Relaxed point defects in PtZnTb2 (Fm-3m)

Each is one defect in a periodic cell, named by the atoms that it adds and removes. Nearby atoms may have rearranged, and its site needn't be the most stable one. Unless it was free, the lattice is the bulk crystal's, which may come from another functional.

One Zn vacancy (Pt12Tb24Zn11), relaxed in r2SCAN:
47
Lattice="0 7.03 -7.03 0 -7.03 -7.03 -10.545 0 10.545" pbc="T T T"
Tb -1.759 -1.746 -8.792
Tb -1.756 1.746 -8.783
Pt -3.491 -3.515 -7.033
Zn -0.04 -3.515 -7.022
Zn -3.542 -0.011 -7.03
Pt -3.476 3.515 -7.03
Zn -0.008 3.515 -7.043
Tb -1.757 -5.29 -5.272
Tb -5.296 -1.784 -5.291
Tb -1.757 -1.74 -5.272
Tb -5.269 1.753 -5.268
Tb -1.757 1.752 -5.272
Tb -1.757 5.278 -5.272
Zn -3.475 -3.515 -3.523
Pt -0.024 -3.515 -3.512
Pt -10.468 -0.003 -3.514
Zn -7.03 0 -3.515
Pt -3.592 0.003 -3.516
Pt -7.019 3.515 -3.5
Zn -3.507 3.515 -3.502
Pt -0.039 3.515 -3.515
Tb -5.269 -5.273 -1.767
Tb -8.791 -1.753 -1.762
Tb -5.269 -1.757 -1.767
Tb -1.756 -1.746 -1.753
Tb -1.759 1.746 -1.762
Tb -8.764 1.784 -1.739
Tb -5.3 1.781 -1.734
Tb -5.3 5.249 -1.734
Zn -7.03 -3.515 0
Zn -10.518 0.011 0
Pt -7.03 0.013 0
Zn -3.542 0.011 0
Pt -7.03 7.017 0
Tb -8.76 1.781 1.734
Tb -5.296 1.784 1.739
Tb -8.76 5.249 1.734
Tb -8.791 -5.273 1.767
Tb -8.791 -1.757 1.767
Tb -5.269 -1.753 1.762
Pt -10.468 0.003 3.516
Zn -7.03 0 3.515
Pt -3.592 -0.003 3.514
Pt -7.041 3.515 3.5
Tb -8.764 -1.784 5.291
Tb -8.791 1.753 5.268
Zn -10.518 -0.011 7.03
